Relaxed structures: F-43m CdS(110) on Fm-3m BaS(100)

5 cells of CdS(110) on 6 of BaS(100), with [1-11] along [01-3]; the film is strained by +3.4% and −2.5% in the plane and −1.0% along its normal. The learned potential PET-MAD placed the film on the substrate, for up to three pairs of terminations. DFT then relaxed up to 6 Å on each side of the interface, with the rest of the substrate held and the rest of the film rigid, and the same atoms of each slab alone.

The interface (36 Ba, 55 Cd and 91 S atoms), relaxed in r2SCAN+rVV10:
182
Lattice="4.517 9.034 0 -9.034 9.034 0 0 0 53.76" pbc="T T F"
S 0.002 0.002 7.269
Ba -2.255 2.259 7.263
S -4.515 4.519 7.269
S 0.002 4.519 7.269
Ba -6.772 6.776 7.263
Ba -2.255 6.776 7.263
Ba 2.262 6.776 7.263
S -4.515 9.036 7.269
S 0.002 9.036 7.269
Ba -6.772 11.293 7.263
Ba -2.255 11.293 7.263
S -4.515 13.553 7.269
S -2.257 2.264 10.394
Ba -4.513 4.521 10.403
Ba 0.004 4.521 10.403
S -6.774 6.781 10.394
S -2.257 6.781 10.394
S 2.26 6.781 10.394
Ba -9.03 9.038 10.403
Ba -4.513 9.038 10.403
Ba 0.004 9.038 10.403
S -6.774 11.298 10.394
S -2.257 11.298 10.394
Ba -4.513 13.555 10.403
S 0 0 13.611
Ba -2.258 2.258 13.611
S -4.517 4.517 13.611
S 0 4.517 13.611
Ba -6.776 6.775 13.611
Ba -2.259 6.775 13.611
Ba 2.259 6.775 13.611
S -4.517 9.034 13.611
S 0 9.034 13.611
Ba -6.776 11.293 13.611
Ba -2.259 11.292 13.611
S -4.517 13.551 13.611
Ba 0 0 16.805
S -2.258 2.258 16.805
Ba -4.517 4.517 16.805
Ba 0 4.517 16.805
S -6.776 6.775 16.805
S -2.259 6.775 16.805
S 2.259 6.775 16.805
Ba -4.517 9.034 16.805
Ba 0 9.034 16.805
S -6.776 11.293 16.805
S -2.259 11.292 16.805
Ba -4.517 13.551 16.805
Ba -2.278 2.316 19.943
Ba -6.785 6.786 19.93
S 4.459 9.047 19.911
Ba -2.203 6.72 20.023
Ba 2.24 6.767 20.026
S -0.018 9.038 19.966
Ba -6.732 11.25 19.994
Ba -2.285 11.309 20.042
S 0.087 4.479 20.102
S -4.429 8.997 20.053
S -4.548 13.547 20.066
S -0.048 13.579 20.052
S -2.428 2.44 22.944
S -6.851 6.902 22.916
Ba -0.035 0.046 22.979
Ba 0.027 9.193 23.107
S -6.708 11.022 23.113
S -1.897 6.628 23.167
Ba -4.592 4.658 23.267
Ba -4.5 8.837 23.257
Ba -4.512 13.687 23.329
Ba 0.055 4.229 23.392
S 2.285 6.892 23.498
S -2.414 11.245 23.462
S -0.6 1.297 25.806
Cd -1.338 6.829 25.772
Cd 2.511 8.065 25.829
Cd -7.137 10.524 25.818
Cd -3.211 11.666 25.916
S -2.396 14.052 25.891
S -3.812 7.01 25.966
S -5.695 12.504 26.044
S 0.125 8.81 26.108
Cd -4.696 4.918 26.908
S -0.266 5.117 27.573
Cd -1.18 2.73 27.769
S -6.627 8.826 27.783
Cd -3.189 15.545 27.755
Cd 2.273 4.675 27.943
S 3.373 6.945 27.922
Cd -4.187 8.322 28.083
S -2.88 10.474 28.078
Cd -0.416 10 28.204
S 0.841 12.207 28.218
Cd -0.84 6.264 29.814
Cd -7.216 10.014 29.936
S -2.497 14.214 29.906
S -0.656 1.525 29.966
S -3.326 6.896 29.997
Cd 2.775 8.283 29.977
Cd -3.639 11.942 30.002
S -6.14 12.325 29.993
Cd -4.548 4.698 30.122
S 0.265 8.55 30.123
Cd -1.34 2.819 32.027
Cd 2.274 4.625 32.027
S -0.22 5.096 32.026
S 3.393 6.902 32.026
Cd -4.05 8.239 32.027
S -6.544 8.709 32.026
Cd -0.436 10.046 32.027
S -2.93 10.516 32.026
S 0.683 12.323 32.026
Cd -3.147 15.466 32.027
S -0.672 1.482 34.078
Cd -4.502 4.625 34.079
Cd -0.888 6.432 34.079
S -3.382 6.902 34.078
Cd 2.725 8.239 34.079
S 0.231 8.709 34.078
Cd -7.212 10.046 34.079
Cd -3.598 11.853 34.079
S -6.092 12.323 34.078
S -2.479 14.13 34.078
Cd -1.34 2.819 36.131
Cd 2.274 4.625 36.131
S -0.22 5.096 36.131
S 3.393 6.902 36.131
Cd -4.05 8.239 36.131
S -6.544 8.709 36.131
Cd -0.436 10.046 36.131
S -2.93 10.516 36.131
S 0.683 12.323 36.131
Cd -3.147 15.466 36.131
S -0.672 1.482 38.183
Cd -4.502 4.625 38.183
Cd -0.888 6.432 38.183
S -3.382 6.902 38.183
Cd 2.725 8.239 38.183
S 0.231 8.709 38.183
Cd -7.212 10.046 38.183
Cd -3.598 11.853 38.183
S -6.092 12.323 38.183
S -2.479 14.13 38.183
Cd -1.34 2.819 40.236
Cd 2.274 4.625 40.236
S -0.22 5.096 40.235
S 3.393 6.902 40.235
Cd -4.05 8.239 40.236
S -6.544 8.709 40.235
Cd -0.436 10.046 40.236
S -2.93 10.516 40.235
S 0.683 12.323 40.235
Cd -3.147 15.466 40.236
Cd -4.524 4.668 42.22
Cd -0.911 6.475 42.22
Cd 2.703 8.282 42.22
Cd -7.235 10.089 42.22
Cd -3.621 11.896 42.22
S -0.693 1.522 42.32
S -3.403 6.943 42.32
S 0.211 8.75 42.32
S -6.113 12.363 42.32
S -2.499 14.17 42.32
S -0.23 5.116 44.269
S 3.383 6.923 44.269
S -6.554 8.73 44.269
S -2.94 10.536 44.269
S 0.673 12.343 44.269
Cd -1.355 2.848 44.448
Cd 2.259 4.655 44.448
Cd -4.065 8.268 44.448
Cd -0.451 10.075 44.448
Cd -3.162 15.496 44.448
Cd -4.701 5.021 45.839
Cd -1.088 6.827 45.839
Cd 2.526 8.634 45.839
Cd -7.412 10.441 45.839
Cd -3.798 12.248 45.839
S -0.726 1.588 46.514
S -3.436 7.009 46.514
S 0.177 8.815 46.514
S -6.146 12.429 46.514
S -2.533 14.236 46.514

The strained slab of F-43m CdS(110) alone (55 Cd and 55 S atoms), relaxed in r2SCAN+rVV10:
110
Lattice="4.517 9.034 0 -9.034 9.034 0 0 0 34.56" pbc="T T F"
S -0.719 1.568 6.897
S -3.429 6.988 6.897
S 0.184 8.795 6.897
S -6.14 12.409 6.897
S -2.526 14.216 6.897
Cd -4.695 5 7.571
Cd -1.081 6.807 7.571
Cd 2.532 8.614 7.571
Cd -7.405 10.42 7.571
Cd -3.791 12.227 7.571
Cd -1.348 2.828 8.963
Cd 2.266 4.634 8.963
Cd -4.058 8.248 8.963
Cd -0.445 10.055 8.963
Cd -3.155 15.475 8.963
S -0.224 5.095 9.142
S 3.39 6.902 9.143
S -6.548 8.709 9.142
S -2.934 10.516 9.142
S 0.68 12.323 9.142
S -0.686 1.502 11.092
S -3.396 6.923 11.092
S 0.218 8.73 11.092
S -6.106 12.343 11.092
S -2.493 14.15 11.092
Cd -4.517 4.649 11.189
Cd -0.904 6.455 11.189
Cd 2.71 8.262 11.189
Cd -7.228 10.069 11.189
Cd -3.614 11.876 11.189
Cd -1.333 2.799 13.176
Cd 2.281 4.606 13.176
S -0.213 5.076 13.175
S 3.4 6.883 13.175
Cd -4.043 8.219 13.176
S -6.537 8.689 13.175
Cd -0.429 10.026 13.176
S -2.923 10.496 13.175
S 0.69 12.303 13.175
Cd -3.14 15.446 13.176
S -0.665 1.462 15.227
Cd -4.495 4.606 15.228
Cd -0.881 6.412 15.228
S -3.375 6.883 15.227
Cd 2.733 8.219 15.228
S 0.238 8.689 15.227
Cd -7.205 10.026 15.228
Cd -3.591 11.833 15.228
S -6.085 12.303 15.227
S -2.472 14.11 15.227
Cd -1.333 2.799 17.28
Cd 2.281 4.606 17.28
S -0.213 5.076 17.28
S 3.4 6.883 17.28
Cd -4.043 8.219 17.28
S -6.537 8.689 17.28
Cd -0.429 10.026 17.28
S -2.923 10.496 17.28
S 0.69 12.303 17.28
Cd -3.14 15.446 17.28
S -0.665 1.462 19.332
Cd -4.495 4.606 19.332
Cd -0.881 6.412 19.332
S -3.375 6.883 19.332
Cd 2.733 8.219 19.332
S 0.238 8.689 19.332
Cd -7.205 10.026 19.332
Cd -3.591 11.833 19.332
S -6.085 12.303 19.332
S -2.472 14.11 19.332
Cd -1.333 2.799 21.385
Cd 2.281 4.606 21.385
S -0.213 5.076 21.384
S 3.4 6.883 21.384
Cd -4.043 8.219 21.385
S -6.537 8.689 21.384
Cd -0.429 10.026 21.385
S -2.923 10.496 21.384
S 0.69 12.303 21.384
Cd -3.14 15.446 21.385
Cd -4.517 4.649 23.369
Cd -0.904 6.455 23.369
Cd 2.71 8.262 23.369
Cd -7.227 10.069 23.369
Cd -3.614 11.876 23.369
S -0.686 1.503 23.469
S -3.396 6.923 23.469
S 0.218 8.73 23.469
S -6.106 12.343 23.469
S -2.492 14.15 23.469
S -0.223 5.096 25.418
S 3.39 6.903 25.418
S -6.547 8.71 25.418
S -2.933 10.517 25.418
S 0.68 12.323 25.418
Cd -1.348 2.828 25.597
Cd 2.266 4.635 25.597
Cd -4.058 8.249 25.597
Cd -0.444 10.055 25.597
Cd -3.154 15.476 25.597
Cd -4.694 5.001 26.988
Cd -1.081 6.808 26.988
Cd 2.533 8.614 26.988
Cd -7.404 10.421 26.988
Cd -3.791 12.228 26.988
S -0.719 1.569 27.663
S -3.429 6.989 27.663
S 0.185 8.796 27.663
S -6.139 12.409 27.663
S -2.526 14.216 27.663
